Relaxed surfaces of Ca7Rh20B14 (Fmmm)

Miller indices refer to the conventional cell with roughly a = 5.5 Å, b = 9.7 Å, c = 40.4 Å. A slab's termination, or an adsorbate's site, needn't be the most stable one. Unless it was free, the lattice is the bulk crystal's, which may come from another functional.

A (013) slab with S added as an adsorbate (28 B, 14 Ca, 40 Rh and 1 S atoms), relaxed in r2SCAN with the first 49 atoms held:
83
Lattice="5.5346 0 0 0 24.8384 0 0 0 23.3567" pbc="T T F"
Ca 0 6.007 6.404
B 2.767 2.288 6.81
Ca 0 20.918 7.004
B 0 24.081 7.021
Rh 1.377 0.811 7.135
Rh 4.158 0.811 7.135
B 0 9.695 7.252
Rh 2.767 4.192 7.365
B 2.767 6.461 7.62
Rh 1.403 8.125 7.565
Rh 4.131 8.125 7.565
Rh 0 11.694 7.714
B 2.767 17.195 7.676
Rh 1.4 15.582 7.947
Rh 4.135 15.582 7.947
Ca 2.767 11.069 8.041
Rh 2.767 19.198 8.048
B 0 13.997 8.104
B 2.767 21.42 8.212
Rh 1.401 23.119 8.218
Rh 4.134 23.119 8.218
Ca 0 3.262 8.304
B 2.767 24.741 8.31
B 0 7.421 8.912
Ca 0 18.214 8.884
Rh 2.767 1.944 9.178
Rh 1.387 5.745 9.167
Rh 4.148 5.745 9.167
B 2.767 14.916 9.303
B 2.767 4.096 9.443
Rh 0 9.563 9.414
Rh 1.384 13.258 9.536
Rh 4.151 13.258 9.536
B 0 22.517 9.649
B 0 11.65 9.756
Rh 2.767 17.04 9.832
Rh 1.378 20.823 9.813
Rh 4.156 20.823 9.813
Ca 0 0.599 9.902
B 2.767 19.162 10.104
Ca 2.767 8.555 10.201
Ca 0 15.718 10.656
B 0 5.112 10.753
Rh 1.389 3.45 11.044
Rh 4.146 3.45 11.044
Rh 0 7.233 11.025
Ca 2.767 23.674 10.955
B 2.767 12.624 11.101
B 2.767 1.756 11.207
Rh 1.383 11.029 11.313
Rh 4.152 11.029 11.313
Rh 2.767 14.709 11.443
B 0 20.155 11.405
B 0 9.361 11.546
Rh 1.381 18.515 11.687
Rh 4.154 18.515 11.687
Rh 0 22.305 11.68
B 2.767 16.845 11.947
Ca 2.767 6.029 11.988
Ca 2.767 20.994 12.544
B 0 24.317 12.534
Rh 1.376 1.084 12.595
Rh 4.158 1.084 12.595
B 0 2.747 12.769
Rh 0 5.193 12.835
B 2.767 10.303 12.76
Ca 0 13.204 12.824
Rh 1.372 8.722 12.898
Rh 4.163 8.722 12.898
Rh 2.767 12.578 13.144
B 0 7.137 13.192
B 0 17.803 13.24
Rh 1.363 16.14 13.293
Rh 4.172 16.14 13.293
Rh 0 20.056 13.488
B 2.767 14.578 13.61
Rh 1.391 23.421 13.725
Rh 4.144 23.421 13.725
B 2.767 0.144 13.809
Ca 2.767 3.25 14.043
B 0 21.95 14.053
S 0 3.519 14.531
Ca 2.767 18.258 14.457

A (117) slab (28 B, 14 Ca and 40 Rh atoms), relaxed in r2SCAN:
82
Lattice="5.5702 0 0 -1.5169 26.2535 0 0 0 22.3184" pbc="T T F"
Ca 2.585 23.215 7.404
Ca 1.111 5.063 7.657
B 2.602 19.511 8.119
B 1.247 0.914 8.198
B -0.198 11.969 8.216
Rh -0.198 25.116 8.412
Rh 2.634 2.473 8.522
Rh 3.936 6.194 8.46
Rh -0.216 9.963 8.543
Rh 2.589 17.494 8.494
Rh 1.179 21.056 8.474
Rh 4.017 21.061 8.467
Rh 5.411 2.538 8.638
B 4.041 4.145 8.561
Rh 1.178 13.537 8.564
Rh 3.993 13.542 8.557
B -0.186 22.77 8.56
B -0.229 7.624 8.817
B 2.586 15.122 8.791
Ca 2.569 10.652 9.02
Ca -0.196 18.134 8.975
Ca 2.588 26.009 9.32
B 2.6 21.706 9.834
B 2.52 6.659 9.85
B -0.2 14.177 9.909
B 1.259 3.038 9.981
Rh 1.203 23.394 10.127
Rh 3.994 23.378 10.106
Rh 2.622 4.592 10.214
Rh 1.176 8.227 10.183
Rh 1.202 15.818 10.227
Rh 3.975 15.819 10.224
Rh 1.344 0.875 10.315
Rh 3.954 8.304 10.275
Rh 2.596 19.564 10.276
Rh -0.208 11.993 10.372
B -0.175 24.99 10.442
B 2.59 17.434 10.518
B -0.227 9.899 10.596
Ca -0.158 5.455 10.892
Ca -0.19 20.683 11.146
Ca 2.584 13.151 11.172
Ca 4.069 2.125 11.427
B 2.621 23.935 11.722
B -0.196 16.4 11.8
B 2.569 8.844 11.876
Rh 2.602 21.841 11.947
Rh 2.567 6.705 12.003
Rh -0.201 14.27 12.042
Rh 4.01 25.529 12.044
Rh 1.29 2.989 12.105
Rh 1.192 18.016 12.091
Rh 3.99 18.015 12.094
Rh 1.218 25.607 12.136
Rh 1.192 10.44 12.191
Rh 3.971 10.456 12.212
B 2.652 4.542 12.337
B 2.594 19.656 12.409
B 1.391 0.922 12.468
B -0.205 12.128 12.485
Ca -0.193 7.825 12.998
Ca 2.591 15.7 13.343
Ca -0.174 23.182 13.298
B -0.192 18.711 13.528
B 2.624 26.21 13.501
Rh 4.071 5.043 13.681
B -0.129 3.435 13.757
Rh 1.277 5.107 13.796
B 2.58 11.064 13.758
Rh 1.215 12.778 13.845
Rh -0.194 16.339 13.825
Rh 1.216 20.297 13.754
Rh 3.971 20.291 13.762
Rh 2.611 23.87 13.775
Rh -0.025 1.386 13.859
Rh 2.592 8.717 13.907
Rh 3.948 12.772 13.851
B 2.664 6.667 14.12
B 2.592 21.865 14.102
B -0.207 14.323 14.199
Ca 2.801 2.517 14.661
Ca -0.19 10.618 14.915

A (117) slab with H added as an adsorbate (28 B, 14 Ca, 1 H and 40 Rh atoms), relaxed in r2SCAN with the first 43 atoms held:
83
Lattice="5.5702 0 0 -1.5169 26.2535 0 0 0 22.3184" pbc="T T F"
Ca 2.585 23.215 6.154
Ca 1.111 5.063 6.407
B 1.247 0.914 6.948
B 2.602 19.511 6.869
B -0.198 11.969 6.966
Rh 3.936 6.194 7.21
Rh 2.589 17.494 7.244
Rh 1.179 21.056 7.224
Rh 4.017 21.061 7.217
Rh -0.198 25.116 7.162
Rh 2.634 2.473 7.272
B 4.041 4.145 7.311
Rh -0.216 9.963 7.293
Rh 1.178 13.537 7.314
Rh 3.993 13.542 7.307
B -0.186 22.77 7.31
Rh 5.411 2.538 7.388
B 2.586 15.122 7.541
B -0.229 7.624 7.567
Ca -0.196 18.134 7.725
Ca 2.569 10.652 7.77
Ca 2.588 26.009 8.07
B 2.52 6.659 8.6
B 2.6 21.706 8.584
B 1.259 3.038 8.731
B -0.2 14.177 8.659
Rh 1.176 8.227 8.933
Rh 1.203 23.394 8.877
Rh 3.994 23.378 8.856
Rh 2.622 4.592 8.964
Rh 3.954 8.304 9.025
Rh 1.202 15.818 8.977
Rh 3.975 15.819 8.974
Rh 2.596 19.564 9.026
Rh 1.344 0.875 9.065
Rh -0.208 11.993 9.122
B -0.175 24.99 9.192
B -0.227 9.899 9.346
B 2.59 17.434 9.268
Ca -0.158 5.455 9.642
Ca 2.584 13.151 9.922
Ca -0.19 20.683 9.896
Ca 4.069 2.125 10.177
B -0.196 16.393 10.545
B 2.62 23.932 10.47
B 2.572 8.833 10.629
Rh 2.601 21.839 10.698
Rh 2.567 6.702 10.751
Rh -0.195 14.249 10.806
Rh 1.195 18.022 10.827
Rh 3.999 18.024 10.828
Rh 4.008 25.528 10.792
Rh 1.29 2.987 10.854
Rh 1.188 10.446 10.949
Rh 1.217 25.61 10.886
Rh 3.972 10.463 10.967
B 2.651 4.54 11.088
B 1.385 0.917 11.221
B -0.209 12.114 11.221
B 2.596 19.65 11.166
Ca -0.193 7.827 11.748
Ca -0.179 23.18 12.043
Ca 2.596 15.681 12.131
B 2.623 26.213 12.25
B -0.186 18.722 12.274
Rh 4.072 5.043 12.431
B -0.119 3.433 12.514
Rh 1.275 5.103 12.545
B 2.577 11.051 12.476
Rh 1.216 20.296 12.505
Rh 3.969 20.289 12.518
Rh 2.606 23.872 12.522
Rh -0.023 1.384 12.614
Rh 1.229 12.77 12.631
Rh 3.929 12.77 12.634
Rh -0.19 16.357 12.561
Rh 2.593 8.706 12.652
B 2.606 21.87 12.85
B 2.678 6.658 12.87
B -0.213 14.348 12.946
Ca 2.8 2.518 13.412
H 2.586 13.636 13.475
Ca -0.201 10.621 13.667

A (117) slab with H added as an adsorbate (28 B, 14 Ca, 1 H and 40 Rh atoms), relaxed in r2SCAN with the first 43 atoms held:
83
Lattice="5.5702 0 0 -1.5169 26.2535 0 0 0 22.3184" pbc="T T F"
Ca 2.585 23.215 6.154
Ca 1.111 5.063 6.407
B 1.247 0.914 6.948
B 2.602 19.511 6.869
B -0.198 11.969 6.966
Rh 3.936 6.194 7.21
Rh 2.589 17.494 7.244
Rh 1.179 21.056 7.224
Rh 4.017 21.061 7.217
Rh -0.198 25.116 7.162
Rh 2.634 2.473 7.272
B 4.041 4.145 7.311
Rh -0.216 9.963 7.293
Rh 1.178 13.537 7.314
Rh 3.993 13.542 7.307
B -0.186 22.77 7.31
Rh 5.411 2.538 7.388
B 2.586 15.122 7.541
B -0.229 7.624 7.567
Ca -0.196 18.134 7.725
Ca 2.569 10.652 7.77
Ca 2.588 26.009 8.07
B 2.52 6.659 8.6
B 2.6 21.706 8.584
B 1.259 3.038 8.731
B -0.2 14.177 8.659
Rh 1.176 8.227 8.933
Rh 1.203 23.394 8.877
Rh 3.994 23.378 8.856
Rh 2.622 4.592 8.964
Rh 3.954 8.304 9.025
Rh 1.202 15.818 8.977
Rh 3.975 15.819 8.974
Rh 2.596 19.564 9.026
Rh 1.344 0.875 9.065
Rh -0.208 11.993 9.122
B -0.175 24.99 9.192
B -0.227 9.899 9.346
B 2.59 17.434 9.268
Ca -0.158 5.455 9.642
Ca 2.584 13.151 9.922
Ca -0.19 20.683 9.896
Ca 4.069 2.125 10.177
B 2.631 23.927 10.465
B 2.573 8.847 10.621
B -0.197 16.398 10.55
Rh 2.605 21.827 10.692
Rh 2.562 6.709 10.752
Rh -0.196 14.269 10.793
Rh 1.196 18.014 10.841
Rh 3.995 18.017 10.84
Rh 4.01 25.571 10.801
Rh 1.289 2.954 10.881
Rh 1.191 10.439 10.941
Rh 1.22 25.611 10.879
Rh 3.969 10.461 10.958
B 2.656 4.534 11.087
B 1.412 0.903 11.244
B -0.206 12.127 11.237
B 2.596 19.654 11.164
Ca -0.191 7.836 11.741
Ca -0.189 23.183 12.035
Ca 2.592 15.702 12.098
B -0.186 18.723 12.271
B 2.633 26.187 12.253
Rh 4.094 5.05 12.406
B -0.118 3.435 12.477
Rh 1.292 5.111 12.537
B 2.581 11.071 12.504
Rh 1.217 20.296 12.506
Rh 3.964 20.282 12.525
Rh 2.6 23.873 12.498
Rh 1.217 12.782 12.596
Rh 3.946 12.779 12.601
Rh -0.193 16.339 12.574
Rh -0.077 1.39 12.689
Rh 2.594 8.72 12.652
B 2.611 21.871 12.844
B 2.668 6.669 12.861
B -0.203 14.325 12.953
Ca 2.847 2.543 13.457
Ca -0.195 10.628 13.66
H 4.927 1.569 14.236

A (117) slab with H added as an adsorbate (28 B, 14 Ca, 1 H and 40 Rh atoms), relaxed in r2SCAN with the first 43 atoms held:
83
Lattice="5.5702 0 0 -1.5169 26.2535 0 0 0 22.3184" pbc="T T F"
Ca 2.585 23.215 6.154
Ca 1.111 5.063 6.407
B 1.247 0.914 6.948
B 2.602 19.511 6.869
B -0.198 11.969 6.966
Rh 3.936 6.194 7.21
Rh 2.589 17.494 7.244
Rh 1.179 21.056 7.224
Rh 4.017 21.061 7.217
Rh -0.198 25.116 7.162
Rh 2.634 2.473 7.272
B 4.041 4.145 7.311
Rh -0.216 9.963 7.293
Rh 1.178 13.537 7.314
Rh 3.993 13.542 7.307
B -0.186 22.77 7.31
Rh 5.411 2.538 7.388
B 2.586 15.122 7.541
B -0.229 7.624 7.567
Ca -0.196 18.134 7.725
Ca 2.569 10.652 7.77
Ca 2.588 26.009 8.07
B 2.52 6.659 8.6
B 2.6 21.706 8.584
B 1.259 3.038 8.731
B -0.2 14.177 8.659
Rh 1.176 8.227 8.933
Rh 1.203 23.394 8.877
Rh 3.994 23.378 8.856
Rh 2.622 4.592 8.964
Rh 3.954 8.304 9.025
Rh 1.202 15.818 8.977
Rh 3.975 15.819 8.974
Rh 2.596 19.564 9.026
Rh 1.344 0.875 9.065
Rh -0.208 11.993 9.122
B -0.175 24.99 9.192
B -0.227 9.899 9.346
B 2.59 17.434 9.268
Ca -0.158 5.455 9.642
Ca 2.584 13.151 9.922
Ca -0.19 20.683 9.896
Ca 4.069 2.125 10.177
B 2.622 23.937 10.461
B 2.57 8.845 10.624
B -0.197 16.39 10.552
Rh 2.6 21.826 10.71
Rh 2.569 6.705 10.752
Rh -0.196 14.266 10.791
Rh 3.989 18.005 10.849
Rh 4.006 25.547 10.781
Rh 1.293 2.99 10.854
Rh 1.189 10.436 10.943
Rh 1.201 18.003 10.85
Rh 1.221 25.622 10.868
Rh 3.968 10.456 10.958
B 2.654 4.544 11.087
B 2.597 19.648 11.123
B 1.389 0.924 11.228
B -0.207 12.123 11.237
Ca -0.194 7.825 11.747
Ca 2.592 15.687 12.112
Ca -0.18 23.205 12.054
B -0.187 18.715 12.249
B 2.617 26.228 12.248
Rh 4.07 5.049 12.433
B -0.124 3.444 12.505
Rh 1.279 5.11 12.544
B 2.581 11.071 12.501
Rh 2.605 23.898 12.499
Rh -0.033 1.397 12.608
Rh 1.212 12.777 12.598
Rh 3.946 12.774 12.6
Rh -0.193 16.33 12.574
Rh 1.241 20.273 12.557
Rh 3.948 20.267 12.565
Rh 2.593 8.717 12.656
B 2.661 6.671 12.871
B 2.606 21.908 12.87
B -0.204 14.323 12.955
H -0.19 21.161 13.109
Ca 2.798 2.529 13.417
Ca -0.201 10.617 13.659

A (117) slab with S added as an adsorbate (28 B, 14 Ca, 40 Rh and 1 S atoms), relaxed in r2SCAN with the first 43 atoms held:
83
Lattice="5.5702 0 0 -1.5169 26.2535 0 0 0 22.3184" pbc="T T F"
Ca 2.585 23.215 6.154
Ca 1.111 5.063 6.407
B 1.247 0.914 6.948
B 2.602 19.511 6.869
B -0.198 11.969 6.966
Rh 3.936 6.194 7.21
Rh 2.589 17.494 7.244
Rh 1.179 21.056 7.224
Rh 4.017 21.061 7.217
Rh -0.198 25.116 7.162
Rh 2.634 2.473 7.272
B 4.041 4.145 7.311
Rh -0.216 9.963 7.293
Rh 1.178 13.537 7.314
Rh 3.993 13.542 7.307
B -0.186 22.77 7.31
Rh 5.411 2.538 7.388
B 2.586 15.122 7.541
B -0.229 7.624 7.567
Ca -0.196 18.134 7.725
Ca 2.569 10.652 7.77
Ca 2.588 26.009 8.07
B 2.52 6.659 8.6
B 2.6 21.706 8.584
B 1.259 3.038 8.731
B -0.2 14.177 8.659
Rh 1.176 8.227 8.933
Rh 1.203 23.394 8.877
Rh 3.994 23.378 8.856
Rh 2.622 4.592 8.964
Rh 3.954 8.304 9.025
Rh 1.202 15.818 8.977
Rh 3.975 15.819 8.974
Rh 2.596 19.564 9.026
Rh 1.344 0.875 9.065
Rh -0.208 11.993 9.122
B -0.175 24.99 9.192
B -0.227 9.899 9.346
B 2.59 17.434 9.268
Ca -0.158 5.455 9.642
Ca 2.584 13.151 9.922
Ca -0.19 20.683 9.896
Ca 4.069 2.125 10.177
B 2.619 23.932 10.471
B 2.554 8.839 10.615
B -0.197 16.395 10.552
Rh 2.6 21.836 10.698
Rh 2.601 6.712 10.768
Rh -0.199 14.265 10.796
Rh 1.196 18.015 10.842
Rh 3.995 18.018 10.842
Rh 4.011 25.518 10.788
Rh 1.281 2.995 10.851
Rh 3.957 10.445 10.947
Rh 1.193 10.45 10.897
Rh 1.219 25.611 10.889
B 2.641 4.535 11.083
B 1.38 0.918 11.213
B -0.212 12.116 11.236
B 2.596 19.655 11.163
Ca -0.241 7.829 11.735
Ca -0.177 23.179 12.049
Ca 2.595 15.702 12.093
B 2.633 26.21 12.246
B -0.188 18.708 12.28
Rh 4.089 5.048 12.388
B -0.101 3.425 12.525
Rh 1.233 5.112 12.541
B 2.595 11.044 12.527
Rh 1.216 20.291 12.509
Rh 3.97 20.285 12.52
Rh 2.608 23.868 12.524
Rh -0.004 1.367 12.616
Rh 1.23 12.776 12.586
Rh 3.954 12.756 12.604
Rh -0.19 16.334 12.575
Rh 2.544 8.832 12.675
B -0.189 14.312 12.949
B 2.601 21.863 12.851
B 2.856 6.634 12.984
Ca 2.807 2.551 13.403
Ca -0.118 10.567 13.644
S 1.396 7.101 14.023

A (117) slab with S added as an adsorbate (28 B, 14 Ca, 40 Rh and 1 S atoms), relaxed in r2SCAN with the first 43 atoms held:
83
Lattice="5.5702 0 0 -1.5169 26.2535 0 0 0 22.3184" pbc="T T F"
Ca 2.585 23.215 6.154
Ca 1.111 5.063 6.407
B 1.247 0.914 6.948
B 2.602 19.511 6.869
B -0.198 11.969 6.966
Rh 3.936 6.194 7.21
Rh 2.589 17.494 7.244
Rh 1.179 21.056 7.224
Rh 4.017 21.061 7.217
Rh -0.198 25.116 7.162
Rh 2.634 2.473 7.272
B 4.041 4.145 7.311
Rh -0.216 9.963 7.293
Rh 1.178 13.537 7.314
Rh 3.993 13.542 7.307
B -0.186 22.77 7.31
Rh 5.411 2.538 7.388
B 2.586 15.122 7.541
B -0.229 7.624 7.567
Ca -0.196 18.134 7.725
Ca 2.569 10.652 7.77
Ca 2.588 26.009 8.07
B 2.52 6.659 8.6
B 2.6 21.706 8.584
B 1.259 3.038 8.731
B -0.2 14.177 8.659
Rh 1.176 8.227 8.933
Rh 1.203 23.394 8.877
Rh 3.994 23.378 8.856
Rh 2.622 4.592 8.964
Rh 3.954 8.304 9.025
Rh 1.202 15.818 8.977
Rh 3.975 15.819 8.974
Rh 2.596 19.564 9.026
Rh 1.344 0.875 9.065
Rh -0.208 11.993 9.122
B -0.175 24.99 9.192
B -0.227 9.899 9.346
B 2.59 17.434 9.268
Ca -0.158 5.455 9.642
Ca 2.584 13.151 9.922
Ca -0.19 20.683 9.896
Ca 4.069 2.125 10.177
B -0.196 16.401 10.549
B 2.633 23.934 10.471
B 2.572 8.842 10.626
Rh 2.602 21.849 10.708
Rh 2.568 6.703 10.755
Rh -0.199 14.27 10.793
Rh 1.195 18.018 10.842
Rh 3.992 18.019 10.84
Rh 1.239 25.59 10.802
Rh 3.997 25.556 10.775
Rh 1.304 2.974 10.862
Rh 1.193 10.437 10.941
Rh 3.971 10.458 10.958
B 2.665 4.536 11.084
B 1.445 0.912 11.228
B -0.205 12.125 11.237
B 2.595 19.663 11.161
Ca -0.188 7.826 11.748
Ca -0.173 23.205 12.042
Ca 2.59 15.7 12.097
B -0.189 18.701 12.287
B 2.544 26.185 12.285
Rh 4.097 5.024 12.413
B -0.087 3.432 12.497
Rh 1.303 5.104 12.548
B 2.582 11.061 12.506
Rh 1.216 20.293 12.51
Rh 3.976 20.283 12.515
Rh 0.046 1.401 12.642
Rh 1.214 12.777 12.596
Rh 3.945 12.775 12.6
Rh -0.194 16.344 12.572
Rh 2.612 23.864 12.556
Rh 2.602 8.714 12.655
B 2.694 6.658 12.87
B -0.2 14.321 12.95
B 2.598 21.862 12.859
Ca 2.815 2.512 13.495
Ca -0.198 10.621 13.662
S 2.727 26.24 14.096

A (117) slab with S added as an adsorbate (28 B, 14 Ca, 40 Rh and 1 S atoms), relaxed in r2SCAN with the first 43 atoms held:
83
Lattice="5.5702 0 0 -1.5169 26.2535 0 0 0 22.3184" pbc="T T F"
Ca 2.585 23.215 6.154
Ca 1.111 5.063 6.407
B 1.247 0.914 6.948
B 2.602 19.511 6.869
B -0.198 11.969 6.966
Rh 3.936 6.194 7.21
Rh 2.589 17.494 7.244
Rh 1.179 21.056 7.224
Rh 4.017 21.061 7.217
Rh -0.198 25.116 7.162
Rh 2.634 2.473 7.272
B 4.041 4.145 7.311
Rh -0.216 9.963 7.293
Rh 1.178 13.537 7.314
Rh 3.993 13.542 7.307
B -0.186 22.77 7.31
Rh 5.411 2.538 7.388
B 2.586 15.122 7.541
B -0.229 7.624 7.567
Ca -0.196 18.134 7.725
Ca 2.569 10.652 7.77
Ca 2.588 26.009 8.07
B 2.52 6.659 8.6
B 2.6 21.706 8.584
B 1.259 3.038 8.731
B -0.2 14.177 8.659
Rh 1.176 8.227 8.933
Rh 1.203 23.394 8.877
Rh 3.994 23.378 8.856
Rh 2.622 4.592 8.964
Rh 3.954 8.304 9.025
Rh 1.202 15.818 8.977
Rh 3.975 15.819 8.974
Rh 2.596 19.564 9.026
Rh 1.344 0.875 9.065
Rh -0.208 11.993 9.122
B -0.175 24.99 9.192
B -0.227 9.899 9.346
B 2.59 17.434 9.268
Ca -0.158 5.455 9.642
Ca 2.584 13.151 9.922
Ca -0.19 20.683 9.896
Ca 4.069 2.125 10.177
B 2.619 23.932 10.469
B 2.566 8.823 10.623
B -0.197 16.398 10.554
Rh 2.574 6.684 10.743
Rh 2.601 21.839 10.697
Rh 1.295 2.975 10.849
Rh -0.201 14.291 10.772
Rh 1.191 18.023 10.837
Rh 3.994 18.023 10.839
Rh 4.01 25.524 10.792
Rh 1.215 10.438 10.949
Rh 1.22 25.604 10.882
Rh 3.936 10.447 10.965
B 2.654 4.538 11.08
B 1.39 0.91 11.223
B 2.595 19.657 11.161
B -0.207 12.075 11.257
Ca -0.191 7.849 11.737
Ca -0.178 23.177 12.046
Ca 2.59 15.731 12.063
B -0.189 18.715 12.276
B 2.624 26.202 12.252
Rh 4.072 5.015 12.43
B -0.117 3.415 12.514
Rh 1.269 5.076 12.535
Rh 1.217 12.842 12.548
Rh 1.218 20.296 12.508
Rh 3.969 20.29 12.518
Rh 2.607 23.87 12.523
Rh -0.022 1.374 12.61
Rh 3.956 12.845 12.558
Rh -0.194 16.358 12.582
Rh 2.595 8.614 12.681
B 2.582 11.112 12.713
B 2.664 6.619 12.867
B -0.191 14.344 12.942
B 2.601 21.866 12.851
Ca 2.792 2.503 13.423
Ca -0.183 10.65 13.783
S 2.608 10.294 14.42

A (010) slab with CO added as an adsorbate (28 B, 1 C, 14 Ca, 1 O and 40 Rh atoms), relaxed in r2SCAN with the first 41 atoms held:
84
Lattice="5.5346 0 0 2.7673 20.1648 0 0 0 23.1332" pbc="T T F"
B 2.767 8.704 6.471
B 5.535 11.461 6.471
B 2.767 2.916 6.649
B 5.535 17.249 6.649
B 2.767 0 6.811
B 2.767 5.84 6.834
B 5.535 14.325 6.834
Rh 1.387 1.467 7.113
Rh 4.148 1.467 7.113
Rh 1.387 4.352 7.12
Rh 4.148 4.352 7.12
Rh 1.389 7.288 7.126
Rh 4.146 7.288 7.126
Rh 1.384 10.082 7.089
Rh 4.151 10.082 7.089
Rh 4.156 12.877 7.126
Rh 6.913 12.877 7.126
Rh 4.154 15.813 7.12
Rh 6.915 15.813 7.12
Rh 4.154 18.697 7.113
Rh 6.915 18.697 7.113
B 0 0 7.922
B 5.535 2.913 7.937
B 5.535 5.828 7.916
B 2.767 14.337 7.916
B 2.767 17.252 7.937
B 5.535 8.785 7.992
B 2.767 11.38 7.992
Ca 2.767 0 9.539
Rh 5.535 1.453 9.539
Ca 2.767 2.943 9.539
Rh 5.535 4.361 9.539
Ca 2.767 5.91 9.539
Rh 5.535 7.288 9.539
Ca 2.767 8.954 9.539
Ca 5.535 11.211 9.539
Rh 2.767 12.876 9.539
Ca 5.535 14.255 9.539
Rh 2.767 15.804 9.539
Ca 5.535 17.221 9.539
Rh 2.767 18.712 9.539
B 5.524 8.724 11.128
B 2.76 11.429 11.126
B 0.001 0 11.188
B 5.532 2.927 11.186
B 5.529 5.829 11.183
B 2.773 14.345 11.165
B 2.77 17.244 11.182
Rh 1.4 1.464 11.922
Rh 4.135 1.464 11.922
Rh 1.401 4.385 11.92
Rh 4.128 4.383 11.919
Rh 1.384 7.292 11.919
Rh 4.127 7.289 11.926
Rh 4.166 12.881 11.947
Rh 4.175 15.778 11.92
Rh 6.91 15.775 11.924
Rh 4.17 18.701 11.918
Rh 6.902 18.701 11.919
Rh 1.385 10.069 11.992
Rh 4.137 10.075 11.993
Rh 6.92 12.884 11.965
B 5.536 11.416 12.788
B 2.767 0.001 12.936
B 2.763 2.93 12.946
B 2.758 8.74 12.933
B 5.541 14.319 12.914
B 2.762 5.874 12.965
B 5.538 17.225 12.969
Ca 0 0 14.145
Ca 5.539 2.974 14.138
Ca 5.527 5.974 14.125
Ca 2.767 17.194 14.125
Ca 2.816 14.189 14.16
Rh 2.772 1.459 14.356
Rh 2.77 4.406 14.356
Rh 2.705 7.371 14.379
Rh 5.548 12.669 14.407
Rh 5.551 15.729 14.361
Rh 5.532 18.704 14.355
Ca 5.384 9.069 14.469
Ca 2.673 11.076 14.482
C 5.041 11.522 15.712
O 4.462 10.557 16.205

A (010) slab with CO added as an adsorbate (28 B, 1 C, 14 Ca, 1 O and 40 Rh atoms), relaxed in r2SCAN with the first 41 atoms held:
84
Lattice="5.5346 0 0 2.7673 20.1648 0 0 0 23.1332" pbc="T T F"
B 2.767 8.704 6.471
B 5.535 11.461 6.471
B 2.767 2.916 6.649
B 5.535 17.249 6.649
B 2.767 0 6.811
B 2.767 5.84 6.834
B 5.535 14.325 6.834
Rh 1.387 1.467 7.113
Rh 4.148 1.467 7.113
Rh 1.387 4.352 7.12
Rh 4.148 4.352 7.12
Rh 1.389 7.288 7.126
Rh 4.146 7.288 7.126
Rh 1.384 10.082 7.089
Rh 4.151 10.082 7.089
Rh 4.156 12.877 7.126
Rh 6.913 12.877 7.126
Rh 4.154 15.813 7.12
Rh 6.915 15.813 7.12
Rh 4.154 18.697 7.113
Rh 6.915 18.697 7.113
B 0 0 7.922
B 5.535 2.913 7.937
B 5.535 5.828 7.916
B 2.767 14.337 7.916
B 2.767 17.252 7.937
B 5.535 8.785 7.992
B 2.767 11.38 7.992
Ca 2.767 0 9.539
Rh 5.535 1.453 9.539
Ca 2.767 2.943 9.539
Rh 5.535 4.361 9.539
Ca 2.767 5.91 9.539
Rh 5.535 7.288 9.539
Ca 2.767 8.954 9.539
Ca 5.535 11.211 9.539
Rh 2.767 12.876 9.539
Ca 5.535 14.255 9.539
Rh 2.767 15.804 9.539
Ca 5.535 17.221 9.539
Rh 2.767 18.712 9.539
B 5.535 8.719 11.126
B 2.767 11.431 11.127
B 0 0 11.188
B 5.535 2.928 11.186
B 5.535 5.829 11.184
B 2.767 14.345 11.167
B 2.767 17.244 11.182
Rh 1.399 1.465 11.922
Rh 4.135 1.465 11.922
Rh 1.404 4.384 11.921
Rh 4.131 4.384 11.921
Rh 1.397 7.289 11.923
Rh 4.138 7.289 11.923
Rh 4.167 15.778 11.924
Rh 6.902 15.778 11.924
Rh 4.168 18.702 11.918
Rh 6.901 18.702 11.918
Rh 1.39 10.069 11.989
Rh 4.145 10.069 11.989
Rh 4.158 12.886 11.961
Rh 6.911 12.886 11.961
B 5.535 11.41 12.793
B 2.767 0.003 12.935
B 2.767 2.931 12.945
B 2.767 8.742 12.939
B 5.535 14.319 12.919
B 2.767 5.876 12.968
B 5.535 17.226 12.969
Ca 5.535 0.006 14.144
Ca 5.535 2.976 14.139
Ca 5.535 5.974 14.123
Ca 2.767 17.206 14.124
Ca 2.767 14.213 14.168
Rh 2.767 1.462 14.355
Rh 2.767 4.407 14.357
Rh 2.767 7.379 14.384
Ca 2.767 11.14 14.389
Rh 5.535 12.647 14.415
Rh 5.535 15.732 14.364
Rh 5.535 18.707 14.354
Ca 5.535 9.066 14.478
C 5.535 11.476 15.807
O 5.535 10.473 16.48
